Relaxed surfaces of Pt6InGa5 (P-62m)

Miller indices refer to the conventional cell with roughly a = 6.6 Å, c = 5.5 Å. A slab's termination, or an adsorbate's site, needn't be the most stable one. Unless it was free, the lattice is the bulk crystal's, which may come from another functional.

A (11-20) slab (15 Ga, 3 In and 18 Pt atoms), relaxed in RPBE with the first 19 atoms held:
36
Lattice="5.5843 0 0 0 11.6869 0 0 0 23.3955" pbc="T T F"
Ga 2.792 1.867 6.369
Ga 2.792 5.843 6.373
Ga 2.792 9.82 6.369
Pt 1.392 3.824 7.066
Pt 4.192 3.824 7.066
Pt 1.392 7.863 7.066
Pt 4.192 7.863 7.066
Pt 1.371 0 7.281
Pt 4.213 0 7.281
Ga 0 1.988 8.221
Ga 0 9.699 8.221
In 0 5.843 8.257
Ga 2.792 3.998 9.294
Ga 2.792 7.689 9.294
Ga 2.792 0 9.471
Pt 1.417 2.065 10.41
Pt 4.167 2.065 10.41
Pt 1.417 9.622 10.41
Pt 4.167 9.622 10.41
Pt 1.418 5.843 10.63
Pt 4.166 5.843 10.63
In 0 0 11.605
Ga 0 3.894 11.632
Ga 0 7.793 11.632
Ga 2.792 1.882 12.688
Ga 2.792 9.805 12.688
Ga 2.792 5.843 12.88
Pt 1.429 3.815 13.758
Pt 4.155 3.815 13.758
Pt 1.429 7.872 13.758
Pt 4.155 7.872 13.758
Pt 1.449 0 13.952
Pt 4.135 0 13.952
Ga 0 1.94 14.637
Ga 0 9.747 14.637
In 0 5.843 14.969

A (11-20) slab (15 Ga, 3 In and 18 Pt atoms), relaxed in RPBE with the first 21 atoms held:
36
Lattice="5.5843 0 0 0 11.6869 0 0 0 23.3955" pbc="T T F"
In 0 5.843 5.952
Ga 0 1.945 6.273
Ga 0 9.742 6.273
Pt 1.448 0 6.945
Pt 4.137 0 6.945
Pt 1.428 3.816 7.159
Pt 4.156 3.816 7.159
Pt 1.428 7.871 7.159
Pt 4.156 7.871 7.159
Ga 2.792 5.843 8.033
Ga 2.792 1.877 8.209
Ga 2.792 9.81 8.209
In 0 0 9.294
Ga 0 3.896 9.294
Ga 0 7.791 9.294
Pt 1.417 5.843 10.283
Pt 4.167 5.843 10.283
Pt 1.417 2.065 10.486
Pt 4.167 2.065 10.486
Pt 1.417 9.622 10.486
Pt 4.167 9.622 10.486
Ga 2.792 0 11.482
Ga 2.792 3.99 11.631
Ga 2.792 7.697 11.631
In 0 5.843 12.639
Ga 0 1.984 12.678
Ga 0 9.703 12.678
Pt 1.366 0 13.654
Pt 4.218 0 13.654
Pt 1.388 3.824 13.847
Pt 4.196 3.824 13.847
Pt 1.388 7.863 13.847
Pt 4.196 7.863 13.847
Ga 2.792 5.843 14.54
Ga 2.792 1.871 14.552
Ga 2.792 9.816 14.552

A (11-20) slab with H added as an adsorbate (30 Ga, 1 H, 6 In and 36 Pt atoms), relaxed in RPBE with the first 42 atoms held:
73
Lattice="11.1686 0 0 0 11.6869 0 0 0 23.3955" pbc="T T F"
In 0 5.843 5.952
In 5.584 5.843 5.952
Ga 0 1.945 6.273
Ga 5.584 1.945 6.273
Ga 0 9.742 6.273
Ga 5.584 9.742 6.273
Pt 1.448 0 6.945
Pt 4.137 0 6.945
Pt 7.032 0 6.945
Pt 9.721 0 6.945
Pt 1.428 3.816 7.159
Pt 4.156 3.816 7.159
Pt 7.012 3.816 7.159
Pt 9.741 3.816 7.159
Pt 1.428 7.871 7.159
Pt 4.156 7.871 7.159
Pt 7.012 7.871 7.159
Pt 9.741 7.871 7.159
Ga 2.792 5.843 8.033
Ga 8.376 5.843 8.033
Ga 2.792 1.877 8.209
Ga 8.376 1.877 8.209
Ga 2.792 9.81 8.209
Ga 8.376 9.81 8.209
In 0 0 9.294
In 5.584 0 9.294
Ga 0 3.896 9.294
Ga 5.584 3.896 9.294
Ga 0 7.791 9.294
Ga 5.584 7.791 9.294
Pt 1.417 5.843 10.283
Pt 4.167 5.843 10.283
Pt 7.002 5.843 10.283
Pt 9.751 5.843 10.283
Pt 1.417 2.065 10.486
Pt 4.167 2.065 10.486
Pt 7.002 2.065 10.486
Pt 9.751 2.065 10.486
Pt 1.417 9.622 10.486
Pt 4.167 9.622 10.486
Pt 7.002 9.622 10.486
Pt 9.751 9.622 10.486
Ga 2.79 0.002 11.478
Ga 8.379 0.002 11.478
Ga 2.79 3.989 11.631
Ga 8.379 3.989 11.631
Ga 2.781 7.691 11.599
Ga 8.387 7.691 11.599
In 5.584 5.829 12.643
In 0 5.854 12.641
Ga 0 1.99 12.68
Ga 5.584 1.993 12.67
Ga 0 9.713 12.677
Ga 5.584 9.729 12.682
Pt 1.364 0.004 13.65
Pt 4.216 0.024 13.65
Pt 6.952 0.024 13.65
Pt 9.805 0.004 13.65
Pt 1.386 3.832 13.846
Pt 4.193 3.813 13.846
Pt 6.976 3.813 13.846
Pt 9.783 3.832 13.846
Pt 4.176 7.867 13.783
Pt 6.992 7.867 13.783
Pt 1.408 7.867 13.95
Pt 9.76 7.867 13.95
Ga 2.775 1.876 14.56
Ga 8.393 1.876 14.56
Ga 2.82 5.83 14.55
Ga 8.349 5.83 14.55
Ga 2.821 9.839 14.551
Ga 8.348 9.839 14.551
H 0 7.843 14.996

A (11-20) slab with H added as an adsorbate (30 Ga, 1 H, 6 In and 36 Pt atoms), relaxed in RPBE with the first 38 atoms held:
73
Lattice="11.1686 0 0 0 11.6869 0 0 0 23.3955" pbc="T T F"
Ga 2.792 1.867 6.369
Ga 8.376 1.867 6.369
Ga 2.792 5.843 6.373
Ga 8.376 5.843 6.373
Ga 2.792 9.82 6.369
Ga 8.376 9.82 6.369
Pt 1.392 3.824 7.066
Pt 4.192 3.824 7.066
Pt 6.976 3.824 7.066
Pt 9.777 3.824 7.066
Pt 1.392 7.863 7.066
Pt 4.192 7.863 7.066
Pt 6.976 7.863 7.066
Pt 9.777 7.863 7.066
Pt 1.371 0 7.281
Pt 4.213 0 7.281
Pt 6.955 0 7.281
Pt 9.798 0 7.281
Ga 0 1.988 8.221
Ga 5.584 1.988 8.221
Ga 0 9.699 8.221
Ga 5.584 9.699 8.221
In 0 5.843 8.257
In 5.584 5.843 8.257
Ga 2.792 3.998 9.294
Ga 8.376 3.998 9.294
Ga 2.792 7.689 9.294
Ga 8.376 7.689 9.294
Ga 2.792 0 9.471
Ga 8.376 0 9.471
Pt 1.417 2.065 10.41
Pt 4.167 2.065 10.41
Pt 7.002 2.065 10.41
Pt 9.751 2.065 10.41
Pt 1.417 9.622 10.41
Pt 4.167 9.622 10.41
Pt 7.002 9.622 10.41
Pt 9.751 9.622 10.41
Pt 1.418 5.843 10.634
Pt 4.166 5.843 10.634
Pt 7.002 5.843 10.63
Pt 9.751 5.843 10.63
In 0.022 0 11.606
In 5.563 0 11.606
Ga 0.002 3.89 11.633
Ga 5.582 3.89 11.633
Ga 0.002 7.796 11.633
Ga 5.582 7.796 11.633
Ga 2.792 1.891 12.692
Ga 8.376 1.89 12.69
Ga 2.792 9.796 12.692
Ga 8.376 9.797 12.69
Ga 2.792 5.843 12.882
Ga 8.376 5.843 12.873
Pt 1.428 3.818 13.763
Pt 4.157 3.818 13.763
Pt 7.013 3.826 13.759
Pt 9.74 3.826 13.759
Pt 1.428 7.869 13.763
Pt 4.157 7.869 13.763
Pt 7.013 7.861 13.759
Pt 9.74 7.861 13.759
Pt 7.024 0 13.921
Pt 9.729 0 13.921
Pt 1.417 0 14.055
Pt 4.167 0 14.055
Ga 5.611 1.959 14.666
Ga 11.142 1.959 14.666
Ga 5.611 9.728 14.666
Ga 11.142 9.728 14.666
In 0 5.843 14.986
In 5.584 5.843 14.986
H 2.792 0 15.147

A (11-20) slab with H added as an adsorbate (30 Ga, 1 H, 6 In and 36 Pt atoms), relaxed in RPBE with the first 38 atoms held:
73
Lattice="11.1686 0 0 0 11.6869 0 0 0 23.3955" pbc="T T F"
Ga 2.792 1.867 6.369
Ga 8.376 1.867 6.369
Ga 2.792 5.843 6.373
Ga 8.376 5.843 6.373
Ga 2.792 9.82 6.369
Ga 8.376 9.82 6.369
Pt 1.392 3.824 7.066
Pt 4.192 3.824 7.066
Pt 6.976 3.824 7.066
Pt 9.777 3.824 7.066
Pt 1.392 7.863 7.066
Pt 4.192 7.863 7.066
Pt 6.976 7.863 7.066
Pt 9.777 7.863 7.066
Pt 1.371 0 7.281
Pt 4.213 0 7.281
Pt 6.955 0 7.281
Pt 9.798 0 7.281
Ga 0 1.988 8.221
Ga 5.584 1.988 8.221
Ga 0 9.699 8.221
Ga 5.584 9.699 8.221
In 0 5.843 8.257
In 5.584 5.843 8.257
Ga 2.792 3.998 9.294
Ga 8.376 3.998 9.294
Ga 2.792 7.689 9.294
Ga 8.376 7.689 9.294
Ga 2.792 0 9.471
Ga 8.376 0 9.471
Pt 1.417 2.065 10.41
Pt 4.167 2.065 10.41
Pt 7.002 2.065 10.41
Pt 9.751 2.065 10.41
Pt 1.417 9.622 10.41
Pt 4.167 9.622 10.41
Pt 7.002 9.622 10.41
Pt 9.751 9.622 10.41
Pt 1.421 5.843 10.639
Pt 9.748 5.843 10.639
Pt 4.168 5.856 10.643
Pt 7.001 5.856 10.643
In 0 0.004 11.595
Ga 0 3.893 11.622
Ga 5.584 3.896 11.627
Ga 0 7.792 11.632
Ga 5.585 7.811 11.637
In 5.584 11.673 11.599
Ga 2.811 1.892 12.708
Ga 8.358 1.891 12.709
Ga 2.749 9.819 12.654
Ga 8.42 9.818 12.653
Ga 2.833 5.877 12.91
Ga 8.336 5.878 12.91
Pt 1.437 3.842 13.743
Pt 9.732 3.843 13.742
Pt 4.169 3.817 13.763
Pt 7.001 3.818 13.762
Pt 1.437 7.883 13.756
Pt 9.732 7.883 13.757
Pt 4.167 8 13.756
Pt 7.002 8.001 13.757
Pt 1.461 0.02 13.937
Pt 9.708 0.019 13.937
Pt 4.151 11.57 13.946
Pt 7.017 11.568 13.947
Ga 5.585 1.876 14.553
Ga 0 1.963 14.59
Ga 0.001 9.766 14.614
In 5.585 5.91 14.894
In 0 5.856 14.953
Ga 5.583 9.721 15.068
H 5.581 9.674 16.653

A (11-20) slab (30 Ga, 6 In and 36 Pt atoms), relaxed in RPBE with the first 42 atoms held:
72
Lattice="11.1686 0 0 0 11.6869 0 0 0 23.3955" pbc="T T F"
In 0 5.843 5.952
In 5.584 5.843 5.952
Ga 0 1.945 6.273
Ga 5.584 1.945 6.273
Ga 0 9.742 6.273
Ga 5.584 9.742 6.273
Pt 1.448 0 6.945
Pt 4.137 0 6.945
Pt 7.032 0 6.945
Pt 9.721 0 6.945
Pt 1.428 3.816 7.159
Pt 4.156 3.816 7.159
Pt 7.012 3.816 7.159
Pt 9.741 3.816 7.159
Pt 1.428 7.871 7.159
Pt 4.156 7.871 7.159
Pt 7.012 7.871 7.159
Pt 9.741 7.871 7.159
Ga 2.792 5.843 8.033
Ga 8.376 5.843 8.033
Ga 2.792 1.877 8.209
Ga 8.376 1.877 8.209
Ga 2.792 9.81 8.209
Ga 8.376 9.81 8.209
In 0 0 9.294
In 5.584 0 9.294
Ga 0 3.896 9.294
Ga 5.584 3.896 9.294
Ga 0 7.791 9.294
Ga 5.584 7.791 9.294
Pt 1.417 5.843 10.283
Pt 4.167 5.843 10.283
Pt 7.002 5.843 10.283
Pt 9.751 5.843 10.283
Pt 1.417 2.065 10.486
Pt 4.167 2.065 10.486
Pt 7.002 2.065 10.486
Pt 9.751 2.065 10.486
Pt 1.417 9.622 10.486
Pt 4.167 9.622 10.486
Pt 7.002 9.622 10.486
Pt 9.751 9.622 10.486
Ga 2.792 0 11.479
Ga 8.377 0 11.479
Ga 2.791 3.989 11.625
Ga 8.377 3.989 11.625
Ga 2.794 7.698 11.623
Ga 8.375 7.698 11.623
In 0 5.841 12.641
In 5.584 5.844 12.642
Ga 0 1.979 12.681
Ga 5.584 1.978 12.682
Ga 0 9.708 12.68
Ga 5.584 9.704 12.682
Pt 1.368 0 13.649
Pt 9.801 0 13.649
Pt 4.217 11.684 13.649
Pt 6.952 11.684 13.649
Pt 1.39 3.821 13.837
Pt 4.195 3.823 13.836
Pt 6.974 3.823 13.836
Pt 9.779 3.821 13.837
Pt 1.39 7.862 13.834
Pt 4.194 7.863 13.839
Pt 6.974 7.863 13.839
Pt 9.779 7.862 13.834
Ga 2.794 1.871 14.543
Ga 8.375 1.871 14.543
Ga 2.792 5.843 14.523
Ga 8.377 5.843 14.523
Ga 2.79 9.814 14.544
Ga 8.378 9.814 14.544

A (11-20) slab with S added as an adsorbate (30 Ga, 6 In, 36 Pt and 1 S atoms), relaxed in RPBE with the first 38 atoms held:
73
Lattice="11.1686 0 0 0 11.6869 0 0 0 23.3955" pbc="T T F"
Ga 2.792 1.867 6.369
Ga 8.376 1.867 6.369
Ga 2.792 5.843 6.373
Ga 8.376 5.843 6.373
Ga 2.792 9.82 6.369
Ga 8.376 9.82 6.369
Pt 1.392 3.824 7.066
Pt 4.192 3.824 7.066
Pt 6.976 3.824 7.066
Pt 9.777 3.824 7.066
Pt 1.392 7.863 7.066
Pt 4.192 7.863 7.066
Pt 6.976 7.863 7.066
Pt 9.777 7.863 7.066
Pt 1.371 0 7.281
Pt 4.213 0 7.281
Pt 6.955 0 7.281
Pt 9.798 0 7.281
Ga 0 1.988 8.221
Ga 5.584 1.988 8.221
Ga 0 9.699 8.221
Ga 5.584 9.699 8.221
In 0 5.843 8.257
In 5.584 5.843 8.257
Ga 2.792 3.998 9.294
Ga 8.376 3.998 9.294
Ga 2.792 7.689 9.294
Ga 8.376 7.689 9.294
Ga 2.792 0 9.471
Ga 8.376 0 9.471
Pt 1.417 2.065 10.41
Pt 4.167 2.065 10.41
Pt 7.002 2.065 10.41
Pt 9.751 2.065 10.41
Pt 1.417 9.622 10.41
Pt 4.167 9.622 10.41
Pt 7.002 9.622 10.41
Pt 9.751 9.622 10.41
Pt 1.42 5.822 10.636
Pt 4.153 5.794 10.613
Pt 7.015 5.794 10.613
Pt 9.749 5.822 10.636
Ga 5.584 7.752 11.44
In 0 0.017 11.601
Ga 0 3.875 11.645
Ga 0 7.779 11.586
In 5.584 11.671 11.641
Ga 5.584 3.878 11.692
Ga 2.737 9.857 12.66
Ga 8.431 9.857 12.66
Ga 2.895 1.905 12.758
Ga 8.273 1.905 12.758
Ga 2.811 5.81 12.904
Ga 8.358 5.81 12.904
Pt 4.154 7.913 13.482
Pt 7.014 7.913 13.482
Pt 1.435 7.87 13.698
Pt 9.733 7.87 13.698
Pt 1.439 3.803 13.769
Pt 9.729 3.803 13.769
Pt 1.472 0.038 13.945
Pt 9.697 0.038 13.945
Pt 4.199 3.879 13.869
Pt 6.969 3.879 13.869
Pt 4.176 11.504 14.029
Pt 6.992 11.504 14.029
Ga 0 9.764 14.531
Ga 5.584 1.859 14.594
Ga 0 1.947 14.654
In 0 5.855 14.911
Ga 5.584 9.487 14.986
In 5.584 6.09 15.091
S 5.584 8.046 16.771

A (11-20) slab with S added as an adsorbate (30 Ga, 6 In, 36 Pt and 1 S atoms), relaxed in RPBE with the first 38 atoms held:
73
Lattice="11.1686 0 0 0 11.6869 0 0 0 23.3955" pbc="T T F"
Ga 2.792 1.867 6.369
Ga 8.376 1.867 6.369
Ga 2.792 5.843 6.373
Ga 8.376 5.843 6.373
Ga 2.792 9.82 6.369
Ga 8.376 9.82 6.369
Pt 1.392 3.824 7.066
Pt 4.192 3.824 7.066
Pt 6.976 3.824 7.066
Pt 9.777 3.824 7.066
Pt 1.392 7.863 7.066
Pt 4.192 7.863 7.066
Pt 6.976 7.863 7.066
Pt 9.777 7.863 7.066
Pt 1.371 0 7.281
Pt 4.213 0 7.281
Pt 6.955 0 7.281
Pt 9.798 0 7.281
Ga 0 1.988 8.221
Ga 5.584 1.988 8.221
Ga 0 9.699 8.221
Ga 5.584 9.699 8.221
In 0 5.843 8.257
In 5.584 5.843 8.257
Ga 2.792 3.998 9.294
Ga 8.376 3.998 9.294
Ga 2.792 7.689 9.294
Ga 8.376 7.689 9.294
Ga 2.792 0 9.471
Ga 8.376 0 9.471
Pt 1.417 2.065 10.41
Pt 4.167 2.065 10.41
Pt 7.002 2.065 10.41
Pt 9.751 2.065 10.41
Pt 1.417 9.622 10.41
Pt 4.167 9.622 10.41
Pt 7.002 9.622 10.41
Pt 9.751 9.622 10.41
Pt 7.001 5.837 10.633
Pt 9.745 5.827 10.632
Pt 1.421 5.884 10.606
Pt 4.166 5.856 10.632
In 11.157 0.014 11.622
Ga 0.086 3.906 11.593
Ga 5.557 3.896 11.635
Ga 5.589 7.798 11.621
In 5.573 11.679 11.59
Ga 11.142 7.794 11.655
Ga 8.308 1.829 12.668
Ga 2.801 1.911 12.656
Ga 2.717 9.775 12.735
Ga 8.446 9.77 12.734
Ga 2.75 5.788 12.873
Ga 8.361 5.87 12.893
Pt 9.705 3.771 13.563
Pt 7.005 3.811 13.748
Pt 4.122 7.825 13.727
Pt 1.415 3.772 13.75
Pt 4.157 3.806 13.787
Pt 1.385 7.798 13.798
Pt 9.748 7.831 13.832
Pt 6.992 7.881 13.761
Pt 7.014 11.627 13.936
Pt 4.084 11.685 13.922
Pt 1.403 0.137 13.987
Pt 9.71 0.099 14.006
Ga 5.594 1.906 14.585
Ga 5.504 9.727 14.6
Ga 0.01 9.792 14.555
Ga 11.038 2.036 14.928
In 5.589 5.842 14.964
In 11.045 5.725 15.077
S 0.79 3.595 16.382

A (11-20) slab with S added as an adsorbate (30 Ga, 6 In, 36 Pt and 1 S atoms), relaxed in RPBE with the first 38 atoms held:
73
Lattice="11.1686 0 0 0 11.6869 0 0 0 23.3955" pbc="T T F"
Ga 2.792 1.867 6.369
Ga 8.376 1.867 6.369
Ga 2.792 5.843 6.373
Ga 8.376 5.843 6.373
Ga 2.792 9.82 6.369
Ga 8.376 9.82 6.369
Pt 1.392 3.824 7.066
Pt 4.192 3.824 7.066
Pt 6.976 3.824 7.066
Pt 9.777 3.824 7.066
Pt 1.392 7.863 7.066
Pt 4.192 7.863 7.066
Pt 6.976 7.863 7.066
Pt 9.777 7.863 7.066
Pt 1.371 0 7.281
Pt 4.213 0 7.281
Pt 6.955 0 7.281
Pt 9.798 0 7.281
Ga 0 1.988 8.221
Ga 5.584 1.988 8.221
Ga 0 9.699 8.221
Ga 5.584 9.699 8.221
In 0 5.843 8.257
In 5.584 5.843 8.257
Ga 2.792 3.998 9.294
Ga 8.376 3.998 9.294
Ga 2.792 7.689 9.294
Ga 8.376 7.689 9.294
Ga 2.792 0 9.471
Ga 8.376 0 9.471
Pt 1.417 2.065 10.41
Pt 4.167 2.065 10.41
Pt 7.002 2.065 10.41
Pt 9.751 2.065 10.41
Pt 1.417 9.622 10.41
Pt 4.167 9.622 10.41
Pt 7.002 9.622 10.41
Pt 9.751 9.622 10.41
Pt 1.431 5.848 10.645
Pt 4.173 5.844 10.618
Pt 6.996 5.893 10.638
Pt 9.748 5.86 10.629
In 0.013 0.002 11.594
Ga 5.614 3.906 11.593
Ga 11.162 3.901 11.571
Ga 0.018 7.797 11.643
Ga 5.513 7.809 11.729
In 5.56 11.675 11.657
Ga 2.748 9.8 12.631
Ga 8.373 1.902 12.679
Ga 8.42 9.825 12.683
Ga 2.892 1.785 12.755
Ga 8.361 5.848 12.89
Ga 2.889 6.014 12.917
Pt 1.493 3.864 13.625
Pt 7.014 3.809 13.746
Pt 9.759 3.826 13.702
Pt 4.179 3.866 13.696
Pt 1.407 7.929 13.798
Pt 7.047 7.906 13.768
Pt 9.752 7.861 13.763
Pt 7.082 0.014 13.949
Pt 9.749 0.06 13.943
Pt 4.157 8.038 13.924
Pt 4.151 11.525 14.05
Pt 1.445 11.649 13.953
Ga 5.52 1.903 14.496
Ga 0.097 1.992 14.519
Ga 11.1 9.77 14.676
In 0.044 5.816 14.908
In 5.603 5.875 14.92
Ga 6.016 9.755 15.06
S 3.909 9.715 15.853

A (11-20) slab with S added as an adsorbate (30 Ga, 6 In, 36 Pt and 1 S atoms), relaxed in RPBE with the first 42 atoms held:
73
Lattice="11.1686 0 0 0 11.6869 0 0 0 23.3955" pbc="T T F"
In 0 5.843 5.952
In 5.584 5.843 5.952
Ga 0 1.945 6.273
Ga 5.584 1.945 6.273
Ga 0 9.742 6.273
Ga 5.584 9.742 6.273
Pt 1.448 0 6.945
Pt 4.137 0 6.945
Pt 7.032 0 6.945
Pt 9.721 0 6.945
Pt 1.428 3.816 7.159
Pt 4.156 3.816 7.159
Pt 7.012 3.816 7.159
Pt 9.741 3.816 7.159
Pt 1.428 7.871 7.159
Pt 4.156 7.871 7.159
Pt 7.012 7.871 7.159
Pt 9.741 7.871 7.159
Ga 2.792 5.843 8.033
Ga 8.376 5.843 8.033
Ga 2.792 1.877 8.209
Ga 8.376 1.877 8.209
Ga 2.792 9.81 8.209
Ga 8.376 9.81 8.209
In 0 0 9.294
In 5.584 0 9.294
Ga 0 3.896 9.294
Ga 5.584 3.896 9.294
Ga 0 7.791 9.294
Ga 5.584 7.791 9.294
Pt 1.417 5.843 10.283
Pt 4.167 5.843 10.283
Pt 7.002 5.843 10.283
Pt 9.751 5.843 10.283
Pt 1.417 2.065 10.486
Pt 4.167 2.065 10.486
Pt 7.002 2.065 10.486
Pt 9.751 2.065 10.486
Pt 1.417 9.622 10.486
Pt 4.167 9.622 10.486
Pt 7.002 9.622 10.486
Pt 9.751 9.622 10.486
Ga 2.808 0 11.445
Ga 8.375 0 11.437
Ga 8.387 3.987 11.627
Ga 8.387 7.7 11.627
Ga 2.748 3.991 11.7
Ga 2.748 7.696 11.7
In 5.595 5.843 12.633
In 11.137 5.843 12.596
Ga 5.574 1.96 12.676
Ga 0.07 2.104 12.729
Ga 0.07 9.583 12.729
Ga 5.574 9.727 12.676
Pt 1.364 0 13.583
Pt 4.2 0 13.637
Pt 6.962 0 13.613
Pt 9.842 0 13.552
Pt 4.217 3.816 13.842
Pt 6.972 3.797 13.826
Pt 4.217 7.871 13.842
Pt 6.972 7.889 13.826
Pt 9.755 3.868 13.866
Pt 9.755 7.819 13.866
Pt 1.367 3.959 13.998
Pt 1.367 7.728 13.998
Ga 2.739 1.903 14.44
Ga 2.739 9.784 14.44
Ga 8.422 1.85 14.475
Ga 8.422 9.837 14.475
Ga 8.3 5.843 14.55
Ga 3.225 5.843 14.909
S 1.142 5.843 15.76

A (11-20) slab (30 Ga, 6 In and 36 Pt atoms), relaxed in RPBE with the first 38 atoms held:
72
Lattice="11.1686 0 0 0 11.6869 0 0 0 23.3955" pbc="T T F"
Ga 2.792 1.867 6.369
Ga 8.376 1.867 6.369
Ga 2.792 5.843 6.373
Ga 8.376 5.843 6.373
Ga 2.792 9.82 6.369
Ga 8.376 9.82 6.369
Pt 1.392 3.824 7.066
Pt 4.192 3.824 7.066
Pt 6.976 3.824 7.066
Pt 9.777 3.824 7.066
Pt 1.392 7.863 7.066
Pt 4.192 7.863 7.066
Pt 6.976 7.863 7.066
Pt 9.777 7.863 7.066
Pt 1.371 0 7.281
Pt 4.213 0 7.281
Pt 6.955 0 7.281
Pt 9.798 0 7.281
Ga 0 1.988 8.221
Ga 5.584 1.988 8.221
Ga 0 9.699 8.221
Ga 5.584 9.699 8.221
In 0 5.843 8.257
In 5.584 5.843 8.257
Ga 2.792 3.998 9.294
Ga 8.376 3.998 9.294
Ga 2.792 7.689 9.294
Ga 8.376 7.689 9.294
Ga 2.792 0 9.471
Ga 8.376 0 9.471
Pt 1.417 2.065 10.41
Pt 4.167 2.065 10.41
Pt 7.002 2.065 10.41
Pt 9.751 2.065 10.41
Pt 1.417 9.622 10.41
Pt 4.167 9.622 10.41
Pt 7.002 9.622 10.41
Pt 9.751 9.622 10.41
Pt 1.418 5.844 10.63
Pt 4.166 5.846 10.632
Pt 7.002 5.846 10.632
Pt 9.751 5.844 10.63
Ga 0 3.893 11.63
Ga 5.584 3.894 11.628
Ga 0 7.796 11.634
Ga 5.584 7.797 11.634
In 0 11.686 11.602
In 5.584 11.684 11.6
Ga 2.793 1.892 12.691
Ga 8.376 1.892 12.691
Ga 2.791 9.803 12.689
Ga 8.377 9.803 12.689
Ga 2.79 5.853 12.882
Ga 8.378 5.853 12.882
Pt 1.429 3.824 13.756
Pt 4.155 3.827 13.754
Pt 7.013 3.827 13.754
Pt 9.74 3.824 13.756
Pt 1.428 7.877 13.762
Pt 4.157 7.877 13.761
Pt 7.012 7.877 13.761
Pt 9.741 7.877 13.762
Pt 1.449 0.005 13.947
Pt 4.136 0.004 13.946
Pt 7.033 0.004 13.946
Pt 9.719 0.005 13.947
Ga 0 1.945 14.626
Ga 5.584 1.947 14.617
Ga 0 9.756 14.636
Ga 5.584 9.754 14.64
In 0 5.848 14.973
In 5.584 5.849 14.973
